Relaxed structures from a DFT study of a Si vacancy near the interface of HfO2/SiO2 on Si0.75Ge0.25(001) strained to Si

They can include metastable forms and reference structures, such as a clean host or a free molecule. Learned potentials proposed many of the starting structures, and made any amorphous part.

A periodic cell (Ge22H4Hf33O130Si99, charge -1, net moment 1 μB), relaxed in HSE06:
288
Lattice="10.8885 0 0 0 10.8885 0 1.0626 -0.3853 38.1647" pbc="T T T"
O 2.832 2.753 0.081
O 8.301 8.128 0.128
Si 4.037 3.846 0.238
Si 9.467 9.257 0.214
Si 1.59 1.733 0.34
Si 1.989 7.053 0.304
Si 4.053 9.38 0.285
Si 7.195 6.977 0.409
Si 7.486 1.787 0.507
Si 9.119 3.55 0.5
Si 0.231 8.126 1.508
Ge 2.815 0.044 1.553
Si 8.5 0.035 1.644
Si 5.661 2.76 1.619
Si 3.057 5.496 1.641
Ge 5.57 8.171 1.632
Ge 8.287 5.378 1.735
Ge 0.052 2.742 1.766
Si 4.279 1.365 2.944
Ge 1.539 4.204 2.998
Si 9.792 6.777 2.96
Si 1.5 9.512 2.975
Ge 7 9.602 2.975
Si 6.897 4.082 3.137
Si 4.32 6.793 3.115
Si 9.748 1.283 3.178
Ge 8.382 8.14 4.345
Si 5.593 0.033 4.373
Ge 2.913 2.726 4.354
Si 8.325 2.705 4.426
Si 0.178 5.498 4.432
Si 2.893 8.19 4.366
Si 5.634 5.46 4.516
Si 0.238 10.834 4.47
Si 6.95 1.361 5.749
Si 1.54 6.849 5.745
Si 1.568 1.359 5.799
Si 4.238 4.095 5.779
Si 9.71 4.091 5.777
Si 7.023 6.815 5.827
Si 4.262 9.542 5.763
Si 9.716 9.507 5.762
Ge 8.328 -0.016 7.119
Ge 5.583 2.706 7.143
Si 11.077 2.726 7.146
Ge 2.874 5.471 7.142
Si 2.941 0.034 7.162
Si 8.393 5.464 7.179
Ge 11.046 8.147 7.162
Si 5.629 8.187 7.151
Si 9.718 1.35 8.493
Si 1.518 4.098 8.536
Ge 6.974 4.103 8.537
Si 4.275 6.818 8.517
Si 6.978 9.521 8.548
Ge 1.539 9.566 8.544
Si 4.257 1.361 8.589
Si 9.711 6.806 8.602
Si 5.659 0.009 9.918
Si 11.004 0.006 9.909
Ge 8.347 2.658 9.917
Si 2.909 2.789 9.9
Si 5.588 5.475 9.899
Si 11.09 5.451 9.939
Si 8.331 8.185 9.938
Ge 2.922 8.162 9.95
Si 1.503 1.404 11.148
Si 9.653 4.133 11.218
Si 6.975 6.783 11.241
Si 4.303 4.103 11.325
Si 4.333 9.548 11.276
Si 6.961 1.327 11.373
Si 1.546 6.8 11.359
Si 9.658 9.562 11.357
Ge 2.932 0.111 12.505
Ge 10.983 2.705 12.529
Ge 8.073 5.207 12.637
Si 5.773 2.847 12.695
Si 3.013 5.524 12.715
Ge 5.658 8.141 12.69
Si 11 8.146 12.68
Si 8.289 -0.01 12.829
Si 1.551 9.601 13.846
Ge 1.522 4.107 13.866
Si 9.53 6.743 13.921
Si 4.334 1.398 13.989
Si 9.559 1.536 14.082
Si 4.414 6.777 14.224
Ge 6.971 9.436 14.331
Si 0.438 0.29 15.242
Si 2.645 2.518 15.157
Si 10.835 5.287 15.151
Si 3.228 8.738 15.304
Si 5.005 10.428 15.323
Si 8.464 3.299 15.417
O 7.166 4.345 15.417
Si 6.352 5.792 15.547
Si 8.043 7.578 15.567
O 1.562 1.401 15.664
O 9.774 4.197 15.825
H 0.683 5.99 16.228
O 3.104 3.291 16.52
H 5.246 -0.056 16.74
O 8.121 2.306 16.677
O 11.117 10.347 16.654
O 2.401 8.698 16.774
O 5.521 5.65 16.969
O 8.695 7.824 17.106
Si 1.194 9.432 17.593
Si 2.66 3.428 18.057
Si 7.893 2.739 18.209
O 1.133 4.011 18.21
O 10.099 5.905 18.224
O 6.516 3.583 18.28
Si 5.42 4.763 18.301
Si 9.72 7.471 18.315
O 11.084 8.34 18.265
O 9.289 3.453 18.684
O 3.885 4.336 18.654
O 2.739 1.978 18.761
Si 10.57 4.475 18.812
O 1.895 10.329 18.764
O 7.537 1.461 19.109
O 5.94 5.664 19.546
Si 2.072 0.8 19.624
O 9.005 7.731 19.793
O 0.585 1.331 20.041
O 6.716 10.052 20.14
Si 7.58 0.526 20.403
O 10.791 4.678 20.397
O 9.171 0.239 20.631
O 2.928 0.57 20.979
Si 6.404 5.181 21.012
Si 10.432 1.035 21.209
O 7.848 4.525 21.267
Si 9.214 7.968 21.381
Hf 6.036 8.768 21.446
O 5.303 4.137 21.621
O 6.398 6.637 21.749
O 7.1 1.196 21.788
O 3.278 5.748 21.841
O 10.377 8.924 21.781
Hf 9.748 4.457 21.978
O 10.057 2.399 22.081
O 4.191 8.214 22.066
O 9.341 6.559 22.241
O 7.877 8.541 22.215
O 2.862 3.142 22.323
O 1.593 7.699 22.307
Si 3.906 4.353 22.362
O 11.109 0.274 22.476
Si 3.049 7.177 22.54
O 5.461 10.226 22.729
Hf 3.134 1.025 22.885
O 11.299 4.799 23.322
Hf 0.729 9.225 23.279
O 2.629 9.955 23.432
Hf 7.606 6.621 23.516
Hf 6.6 0.833 23.668
O 4.892 1.896 23.713
O 1.614 1.811 23.886
O 3.861 4.574 24.019
O 6.493 4.987 24.004
Hf 10.462 1.532 24.101
O 8.877 4.86 24.131
O 8.429 1.966 24.171
O 3.372 7.191 24.212
Hf 1.862 3.817 24.342
O 5.905 7.59 24.254
Hf 4.475 9.18 24.285
O 11.496 7.817 24.817
Hf 10.449 6.025 24.898
O 10.66 10.596 24.883
O 8.763 7.441 24.963
O 6.245 10.144 25.048
O 3.735 0.303 25.247
Hf 7.522 3.59 25.183
Hf 5.062 5.897 25.162
O 11.023 3.044 25.419
O 1.396 5.468 25.627
O 6.584 1.665 25.674
Hf 4.547 2.164 25.847
O 2.73 2.992 26.059
O 5.602 3.986 26.108
Hf 2.18 7.303 26.174
O 3.728 8.757 26.189
O 6.723 6.248 26.5
O 3.774 6.009 26.677
O 8.63 9.755 26.687
O 9.811 5.983 26.777
Hf 6.848 -0.257 26.907
Hf 10.551 10.414 26.942
O 1.477 0.755 27.017
Hf 8.322 7.565 26.954
O 1.3 9.104 27.036
O 8.005 3.736 27.079
Hf 3.042 10.454 27.074
O 9.948 1.439 27.204
Hf 0.956 2.693 27.32
O 4.709 0.897 27.511
O 6.519 8.816 27.721
Hf 6.529 4.9 28.065
O 1.964 6.888 28.231
O 9.989 7.917 28.191
O 7.276 1.126 28.338
O 10.405 3.893 28.363
Hf 8.892 2.478 28.542
O 2.255 3.77 28.482
O 4.921 3.68 28.65
Hf 3.398 5.45 28.659
O 8.044 6.153 28.715
Hf 9.976 5.836 28.912
O 5.234 6.388 29.01
O 2.789 9.7 29.042
O 10.641 10.312 29.024
Hf 0.848 8.492 29.138
Hf 5.607 1.868 29.358
O 0.935 1.849 29.517
Hf 5.778 8.325 29.549
O 7.313 3.442 29.57
O 5.42 10.476 29.812
O 3.742 1.495 30.055
O 11.086 6.914 30.272
O 9.282 1.85 30.429
Hf 2.367 2.954 30.362
O 2.903 5.088 30.538
O 7.391 8.201 30.528
Hf 10.905 0.464 30.741
Hf 3.627 10.356 30.688
O 9.556 4.628 30.911
O 0.906 9.337 31.045
O 4.429 8.471 31.058
O 5.864 2.476 31.403
Hf 7.94 3.218 31.56
O 1.957 0.823 31.756
O 1.072 3.663 31.823
Si 10.593 4.472 32.128
Si 7.726 8.384 32.095
O 3.519 3.366 32.219
O 7.08 4.902 32.234
O 9.182 7.818 32.347
Hf 11.172 7.843 32.305
O 9.89 0.075 32.433
O 2.408 7.193 32.418
O 7.481 9.927 32.479
Hf 2.526 5.166 32.62
Si 4.839 2.577 32.671
O 7.823 1.679 32.784
O 11.252 5.788 32.774
O 6.518 7.567 32.906
O 3.221 9.819 32.86
O 4.259 1.095 33.025
Si 8.423 0.224 33.085
Si 2.75 0.452 33.148
O 4.741 5.932 33.096
Hf 4.065 7.932 33.125
O 9.776 3.563 33.229
Si 6.389 5.918 33.244
O 5.434 3.289 34.008
O 11.186 8.698 34.091
O 1.922 0.763 34.457
O 2.454 5.182 34.575
O 8.27 0.042 34.705
O 7.194 5.82 34.654
Si 9.986 3.407 34.894
O 3.428 7.585 34.973
O 11.513 2.86 35.222
O 8.795 2.472 35.411
O 9.63 4.883 35.427
O 9.267 7.435 35.393
O 3.488 2.504 35.476
Si 5.112 2.764 35.538
Si 10.758 8.115 35.527
Si 1.957 1.93 35.594
Si 8.489 6.036 35.623
Si 2.449 6.428 35.603
Si 7.807 1.212 35.718
O 6.197 1.537 35.651
O 11.83 6.957 35.864
O 5.44 3.75 36.789
O 10.812 9.178 36.777
O 1.863 1.233 37.045
O 2.841 5.854 37.069
O 7.863 5.971 37.112
O 8.113 0.755 37.22
H 5.763 9.567 37.239
H 10.661 3.583 37.334
O 3.996 7.905 37.972

A periodic cell (Ge22H4Hf33O130Si99, charge -2), relaxed in HSE06:
288
Lattice="10.8885 0 0 0 10.8885 0 1.0626 -0.3853 38.1647" pbc="T T T"
O 2.828 2.745 0.06
O 8.299 8.122 0.107
Si 4.032 3.837 0.243
Si 9.465 9.252 0.22
Si 1.588 1.726 0.344
Si 1.985 7.049 0.312
Si 4.049 9.372 0.292
Si 7.193 6.974 0.413
Si 7.481 1.78 0.514
Si 9.114 3.544 0.504
Si 0.227 8.119 1.514
Ge 2.811 0.037 1.558
Si 8.493 0.027 1.65
Si 5.653 2.751 1.623
Si 3.051 5.487 1.646
Ge 5.568 8.165 1.639
Ge 8.286 5.375 1.738
Ge 0.05 2.736 1.769
Si 4.273 1.357 2.955
Ge 1.536 4.195 3.008
Si 9.789 6.772 2.971
Si 1.497 9.505 2.983
Ge 6.998 9.594 2.987
Si 6.894 4.075 3.135
Si 4.318 6.784 3.121
Si 9.745 1.276 3.183
Si 5.589 0.025 4.386
Ge 2.909 2.717 4.37
Si 8.32 2.7 4.43
Si 0.176 5.492 4.444
Ge 8.379 8.134 4.36
Si 2.891 8.181 4.374
Si 5.633 5.448 4.52
Si 0.233 10.827 4.477
Si 1.558 1.351 5.814
Si 6.946 1.358 5.758
Si 4.239 4.088 5.79
Si 9.704 4.084 5.786
Si 1.542 6.841 5.758
Si 7.018 6.802 5.837
Si 4.258 9.53 5.777
Si 9.713 9.507 5.776
Ge 8.322 -0.014 7.135
Si 2.938 0.027 7.172
Ge 5.583 2.702 7.16
Si 11.066 2.721 7.162
Ge 2.879 5.463 7.157
Si 8.387 5.454 7.193
Ge 11.042 8.139 7.171
Si 5.627 8.169 7.165
Si 9.695 1.362 8.521
Si 1.517 4.09 8.547
Si 4.288 6.794 8.547
Si 4.252 1.352 8.601
Ge 6.973 4.098 8.563
Si 9.708 6.799 8.614
Si 6.973 9.511 8.556
Ge 1.535 9.559 8.554
Si 5.665 0.005 9.925
Si 10.992 0.004 9.91
Si 2.916 2.792 9.913
Si 11.086 5.439 9.949
Si 8.323 8.175 9.948
Ge 8.322 2.657 9.973
Si 5.593 5.45 9.952
Ge 2.924 8.149 9.954
Si 1.496 1.4 11.141
Si 9.634 4.164 11.251
Si 7.007 6.761 11.28
Si 4.329 9.542 11.274
Si 6.89 1.344 11.419
Si 4.338 4.032 11.377
Si 1.549 6.79 11.365
Si 9.65 9.561 11.36
Ge 2.912 0.096 12.497
Ge 10.978 2.709 12.519
Ge 8.108 5.237 12.748
Si 3.025 5.497 12.7
Ge 5.66 8.138 12.686
Si 11.021 8.167 12.679
Si 8.268 -0.003 12.816
Si 5.815 2.863 12.85
Si 1.552 9.607 13.841
Si 4.309 1.366 13.949
Ge 1.525 4.099 13.863
Si 9.583 6.793 13.918
Si 9.547 1.542 14.066
Si 4.41 6.767 14.211
Ge 6.965 9.444 14.331
Si 2.642 2.49 15.138
Si 10.848 5.297 15.144
Si 0.426 0.295 15.231
Si 3.226 8.726 15.29
Si 4.984 10.421 15.309
Si 8.455 3.325 15.385
O 7.155 4.353 15.509
Si 6.366 5.81 15.529
Si 8.062 7.592 15.548
O 1.532 1.413 15.688
O 9.77 4.219 15.818
H 0.709 5.955 16.242
O 3.117 3.273 16.503
O 11.104 10.343 16.648
H 5.214 -0.06 16.73
O 8.143 2.316 16.663
O 2.396 8.692 16.772
O 5.532 5.701 16.972
O 8.689 7.837 17.115
Si 1.191 9.433 17.575
Si 2.675 3.432 18.03
Si 7.904 2.755 18.181
O 1.147 4.015 18.206
O 10.106 5.917 18.234
O 6.532 3.606 18.289
Si 5.431 4.785 18.276
Si 9.722 7.482 18.305
O 11.085 8.352 18.281
O 3.898 4.343 18.633
O 9.298 3.461 18.689
O 2.751 1.992 18.764
Si 10.581 4.48 18.792
O 1.892 10.336 18.753
O 7.55 1.479 19.102
O 5.931 5.676 19.547
Si 2.073 0.807 19.6
O 9.008 7.733 19.799
O 0.589 1.341 20.034
O 6.724 10.065 20.138
Si 7.585 0.545 20.389
O 10.802 4.679 20.387
O 9.171 0.247 20.641
O 2.925 0.575 20.966
Si 6.401 5.183 21.001
Si 10.44 1.043 21.2
O 7.848 4.538 21.276
Si 9.216 7.969 21.379
Hf 6.042 8.766 21.423
O 5.305 4.137 21.621
O 7.097 1.21 21.778
O 3.279 5.754 21.84
O 6.39 6.635 21.753
O 10.367 8.932 21.8
Hf 9.755 4.464 21.955
O 10.063 2.403 22.081
O 4.199 8.22 22.078
O 9.35 6.563 22.249
O 7.872 8.535 22.211
O 2.857 3.15 22.317
O 1.598 7.709 22.304
Si 3.906 4.357 22.355
O 11.125 0.283 22.467
Si 3.051 7.182 22.538
O 5.479 10.218 22.719
Hf 3.125 1.032 22.86
O 11.297 4.801 23.319
Hf 0.734 9.235 23.277
O 2.638 9.965 23.429
Hf 7.604 6.613 23.506
Hf 6.6 0.835 23.651
O 4.885 1.888 23.702
O 1.617 1.817 23.886
O 3.861 4.574 24.015
O 6.491 4.982 24.006
Hf 10.464 1.539 24.089
O 8.875 4.861 24.136
O 8.431 1.965 24.169
O 3.37 7.191 24.212
Hf 1.862 3.822 24.336
O 5.906 7.584 24.262
Hf 4.483 9.178 24.274
O 11.496 7.824 24.814
Hf 10.447 6.031 24.887
O 10.663 10.603 24.878
O 8.758 7.442 24.959
O 6.248 10.145 25.041
Hf 7.524 3.59 25.179
Hf 5.062 5.895 25.161
O 3.739 0.302 25.257
O 11.023 3.045 25.416
O 1.393 5.473 25.622
O 6.581 1.666 25.665
Hf 4.545 2.161 25.837
O 2.73 2.996 26.056
O 5.602 3.985 26.112
Hf 2.18 7.306 26.168
O 3.729 8.757 26.184
O 6.722 6.25 26.502
O 3.772 6.008 26.675
O 8.633 9.757 26.681
O 9.812 5.988 26.77
Hf 6.852 -0.252 26.896
Hf 8.322 7.565 26.946
Hf 10.555 10.417 26.935
O 1.48 0.756 27.016
O 1.302 9.107 27.034
O 8.006 3.736 27.078
Hf 3.047 10.454 27.072
O 9.951 1.44 27.203
Hf 0.958 2.694 27.314
O 4.711 0.905 27.511
O 6.518 8.824 27.717
Hf 6.529 4.9 28.062
O 1.965 6.892 28.228
O 9.989 7.92 28.188
O 7.278 1.129 28.331
O 10.406 3.896 28.358
Hf 8.894 2.48 28.538
O 2.254 3.773 28.478
O 4.92 3.687 28.656
Hf 3.399 5.453 28.657
O 8.046 6.152 28.712
Hf 9.977 5.838 28.905
O 5.234 6.393 29.006
O 2.792 9.701 29.044
O 10.642 10.314 29.019
Hf 0.848 8.493 29.136
Hf 5.608 1.87 29.354
O 0.935 1.851 29.514
Hf 5.777 8.33 29.544
O 7.314 3.442 29.567
O 5.423 10.482 29.812
O 3.741 1.497 30.05
O 11.087 6.913 30.266
O 9.284 1.851 30.425
Hf 2.368 2.957 30.358
O 2.902 5.09 30.535
O 7.39 8.203 30.521
Hf 10.906 0.465 30.737
Hf 3.63 10.36 30.688
O 9.556 4.628 30.905
O 0.9 9.337 31.043
O 4.432 8.475 31.055
O 5.862 2.479 31.399
Hf 7.94 3.219 31.559
O 1.956 0.822 31.751
O 1.072 3.662 31.819
Si 10.592 4.471 32.124
Si 7.726 8.383 32.089
O 3.518 3.366 32.215
O 7.079 4.903 32.228
O 9.182 7.815 32.337
Hf 11.172 7.843 32.307
O 9.89 0.077 32.429
O 2.408 7.193 32.413
O 7.483 9.925 32.473
Hf 2.525 5.165 32.62
Si 4.838 2.577 32.669
O 7.821 1.676 32.773
O 11.252 5.787 32.769
O 6.519 7.566 32.9
O 3.218 9.817 32.856
O 4.258 1.091 33.012
Si 8.423 0.223 33.083
Si 2.748 0.452 33.145
O 4.742 5.933 33.089
Hf 4.063 7.931 33.125
O 9.772 3.563 33.223
Si 6.389 5.918 33.242
O 5.432 3.286 34.005
O 11.179 8.7 34.088
O 1.918 0.761 34.452
O 2.458 5.183 34.571
O 7.194 5.819 34.649
O 8.267 0.042 34.699
Si 9.983 3.405 34.893
O 3.427 7.584 34.968
O 11.512 2.858 35.21
O 8.789 2.47 35.398
O 9.627 4.883 35.418
O 9.264 7.434 35.381
O 3.485 2.5 35.461
Si 5.109 2.761 35.54
Si 10.754 8.115 35.528
O 6.194 1.533 35.64
Si 1.955 1.926 35.595
Si 8.487 6.036 35.626
Si 2.448 6.426 35.605
Si 7.805 1.21 35.719
O 11.827 6.953 35.844
O 5.438 3.746 36.787
O 10.814 9.174 36.775
O 1.861 1.228 37.039
O 2.834 5.853 37.068
O 7.86 5.969 37.109
O 8.115 0.755 37.216
H 5.755 9.558 37.241
H 10.645 3.563 37.328
O 3.995 7.896 37.967

A periodic cell (Ge22H4Hf33O130Si99, charge -2), relaxed in HSE06:
288
Lattice="10.8885 0 0 0 10.8885 0 1.0626 -0.3853 38.1647" pbc="T T T"
O 2.824 2.71 0.061
O 8.296 8.085 0.115
Si 4.023 3.807 0.248
Si 9.455 9.221 0.227
Si 1.58 1.695 0.339
Si 1.975 7.018 0.311
Si 4.044 9.339 0.301
Si 7.184 6.942 0.416
Si 7.469 1.748 0.513
Si 9.104 3.508 0.509
Si 0.217 8.084 1.519
Ge 2.8 0.003 1.561
Si 5.642 2.713 1.627
Si 3.034 5.451 1.648
Ge 5.56 8.126 1.648
Si 8.477 -0.008 1.651
Ge 8.273 5.337 1.742
Ge 10.928 2.695 1.771
Si 4.263 1.318 2.96
Ge 1.524 4.153 3.011
Si 9.779 6.731 2.975
Si 1.489 9.465 2.987
Ge 6.989 9.556 2.994
Si 6.885 4.031 3.141
Si 4.306 6.741 3.123
Si 9.734 1.233 3.184
Si 5.576 -0.02 4.393
Si 8.308 2.65 4.435
Ge 2.897 2.676 4.374
Si 0.16 5.444 4.448
Si 2.879 8.136 4.379
Ge 8.37 8.093 4.365
Si 5.62 5.403 4.522
Si 0.22 10.781 4.481
Si 1.546 1.304 5.815
Si 6.94 1.302 5.769
Si 4.232 4.039 5.796
Si 9.685 4.034 5.792
Si 1.532 6.788 5.76
Si 7.005 6.759 5.836
Si 4.248 9.481 5.783
Si 9.708 9.456 5.786
Si 2.924 -0.024 7.174
Ge 5.574 2.648 7.165
Si 11.049 2.667 7.162
Ge 2.873 5.415 7.163
Si 8.363 5.407 7.194
Si 5.615 8.117 7.174
Ge 11.034 8.079 7.177
Ge 8.31 10.811 7.152
Si 9.682 1.308 8.529
Si 1.507 4.035 8.538
Si 4.245 1.293 8.602
Ge 6.943 4.061 8.57
Si 4.274 6.749 8.562
Si 9.691 6.738 8.615
Si 6.965 9.439 8.58
Ge 1.531 9.498 8.556
Si 5.657 -0.053 9.933
Si 10.975 -0.076 9.905
Si 2.897 2.729 9.903
Si 11.084 5.386 9.938
Ge 8.31 2.631 9.96
Si 5.548 5.387 9.981
Ge 2.927 8.11 9.979
Si 8.305 8.081 9.98
Si 1.509 1.301 11.114
Si 9.671 4.085 11.246
Si 6.989 6.65 11.327
Si 4.355 9.479 11.315
Si 6.879 1.324 11.393
Si 4.267 3.976 11.402
Si 1.526 6.747 11.36
Si 9.635 9.486 11.366
Ge 2.924 0.049 12.515
Ge 10.987 2.579 12.488
Si 2.923 5.435 12.735
Ge 5.699 8.077 12.744
Si 11.025 8.113 12.701
Si 8.277 -0.004 12.758
Si 5.779 2.822 12.834
Ge 8.195 5.165 12.784
Ge 1.376 4.04 13.893
Si 1.548 9.571 13.858
Si 4.265 1.377 13.976
Si 9.605 6.774 13.995
Si 9.532 1.494 14.067
Si 4.329 6.725 14.196
Ge 6.998 9.531 14.301
Si 10.433 4.941 15.13
Si 2.582 2.504 15.178
Si 8.446 3.487 15.171
Si 0.424 0.249 15.263
Si 3.236 8.697 15.282
Si 4.978 10.418 15.298
O 7.02 4.349 15.451
Si 6.041 5.647 15.583
Si 8.246 7.871 15.587
O 1.516 1.382 15.722
O 6.998 6.896 15.973
H 11.091 5.258 16.41
O 3.042 3.309 16.541
O 8.307 2.535 16.576
H 5.211 -0.095 16.728
O 11.163 10.289 16.69
O 2.461 8.657 16.786
O 5.17 5.405 16.949
O 8.932 8.107 17.1
Si 1.278 9.402 17.611
Si 7.967 2.8 18.112
Si 2.626 3.401 18.082
O 6.528 3.535 18.276
O 1.137 4.047 18.299
Si 5.353 4.639 18.329
O 10.073 5.991 18.279
Si 9.806 7.58 18.345
O 11.232 8.327 18.392
O 2.681 1.923 18.713
O 9.308 3.544 18.71
O 3.864 4.184 18.809
Si 10.578 4.564 18.846
O 1.986 10.283 18.791
O 7.689 1.462 18.991
O 5.924 5.62 19.503
Si 2.066 0.769 19.615
O 9.024 7.842 19.798
O 0.562 1.27 20.016
O 6.706 10.125 20.101
Si 7.581 0.601 20.336
O 10.797 4.775 20.434
O 9.137 0.26 20.709
O 2.922 0.609 20.986
Si 6.392 5.208 20.984
Si 10.43 1.05 21.211
O 7.837 4.569 21.286
Si 9.208 8.026 21.387
Hf 6.034 8.819 21.386
O 5.298 4.176 21.632
O 7.039 1.301 21.696
O 6.385 6.679 21.699
O 3.276 5.798 21.833
O 10.355 8.978 21.84
Hf 9.735 4.493 21.979
O 10.082 2.436 22.065
O 4.202 8.263 22.078
O 9.33 6.609 22.235
O 7.85 8.585 22.199
O 2.841 3.194 22.322
O 1.598 7.754 22.303
Si 3.894 4.399 22.351
O 11.137 0.32 22.483
Si 3.051 7.225 22.534
O 5.483 10.264 22.69
Hf 3.114 1.075 22.874
O 11.291 4.844 23.328
Hf 0.739 9.272 23.293
O 2.643 10.001 23.434
Hf 7.59 6.656 23.482
Hf 6.595 0.897 23.591
O 4.878 1.934 23.688
O 1.609 1.862 23.898
O 3.853 4.617 24.012
O 6.486 5.026 23.997
Hf 10.462 1.576 24.092
O 8.425 2.009 24.128
O 8.87 4.898 24.121
O 3.37 7.23 24.207
O 5.904 7.621 24.249
Hf 1.858 3.866 24.34
Hf 4.492 9.221 24.256
O 11.491 7.859 24.821
O 10.662 -0.246 24.882
Hf 10.44 6.069 24.886
O 8.745 7.469 24.948
O 6.251 10.2 25.005
O 3.734 0.35 25.249
Hf 7.517 3.628 25.169
Hf 5.059 5.936 25.155
O 11.013 3.085 25.42
O 6.581 1.71 25.634
O 1.387 5.513 25.628
Hf 4.546 2.199 25.83
O 2.73 3.033 26.055
O 5.601 4.025 26.103
Hf 2.184 7.343 26.165
O 3.733 8.8 26.17
O 6.715 6.287 26.501
O 3.771 6.044 26.67
O 8.633 9.783 26.668
O 9.798 6.017 26.765
Hf 6.854 -0.216 26.865
Hf 8.317 7.596 26.938
Hf 10.554 10.445 26.935
O 1.479 0.788 27.014
O 1.305 9.139 27.032
O 8.001 3.767 27.068
Hf 3.049 10.489 27.066
O 9.946 1.468 27.196
Hf 0.954 2.725 27.311
O 4.717 0.935 27.499
O 6.51 8.867 27.702
Hf 6.524 4.929 28.054
O 1.969 6.926 28.226
O 9.989 7.948 28.182
O 7.274 1.158 28.309
O 10.399 3.925 28.354
Hf 8.888 2.508 28.531
O 2.248 3.805 28.474
O 4.917 3.713 28.645
Hf 3.397 5.482 28.651
O 8.039 6.181 28.709
Hf 9.97 5.866 28.901
O 5.23 6.424 28.999
O 2.794 9.732 29.038
O 10.641 10.34 29.015
Hf 0.847 8.518 29.133
Hf 5.607 1.893 29.344
O 0.929 1.88 29.509
Hf 5.772 8.362 29.531
O 7.308 3.464 29.561
O 5.424 10.516 29.811
O 3.737 1.524 30.036
Hf 2.365 2.982 30.35
O 11.083 6.935 30.26
O 9.276 1.87 30.416
O 2.904 5.113 30.53
O 7.382 8.221 30.511
Hf 10.902 0.489 30.731
Hf 3.631 10.387 30.685
O 9.55 4.645 30.907
O 4.433 8.502 31.05
O 0.895 9.357 31.039
O 5.859 2.497 31.394
Hf 7.936 3.236 31.553
O 1.953 0.84 31.742
O 1.069 3.684 31.813
Si 10.587 4.488 32.124
Si 7.719 8.4 32.078
O 3.515 3.384 32.208
O 7.074 4.917 32.225
O 9.176 7.834 32.326
Hf 11.165 7.863 32.303
O 9.885 0.094 32.42
O 2.402 7.212 32.407
O 7.476 9.944 32.458
Hf 2.521 5.183 32.611
Si 4.833 2.593 32.663
O 7.817 1.693 32.769
O 11.246 5.806 32.766
O 6.517 7.582 32.895
O 3.211 9.833 32.852
O 4.251 1.106 33
Si 8.418 0.238 33.072
Si 2.741 0.467 33.138
O 4.737 5.951 33.082
Hf 4.057 7.948 33.12
O 9.775 3.572 33.223
Si 6.384 5.934 33.237
O 5.423 3.293 34.006
O 11.167 8.706 34.091
O 1.908 0.77 34.443
O 2.456 5.186 34.562
O 7.184 5.829 34.646
O 8.264 0.045 34.687
Si 9.98 3.407 34.892
O 3.422 7.588 34.964
O 11.508 2.862 35.215
O 8.788 2.467 35.396
O 9.62 4.882 35.419
O 9.256 7.431 35.385
O 3.479 2.498 35.462
Si 5.104 2.758 35.538
Si 10.746 8.111 35.529
O 6.191 1.531 35.631
Si 1.948 1.926 35.594
Si 8.477 6.034 35.626
Si 2.445 6.426 35.599
Si 7.801 1.208 35.712
O 11.823 6.951 35.837
O 5.43 3.73 36.795
O 10.803 9.158 36.786
O 1.854 1.213 37.033
O 2.826 5.839 37.058
O 7.847 5.953 37.107
O 8.107 0.74 37.206
H 10.633 3.529 37.333
H 5.756 9.524 37.253
O 3.99 7.865 37.975
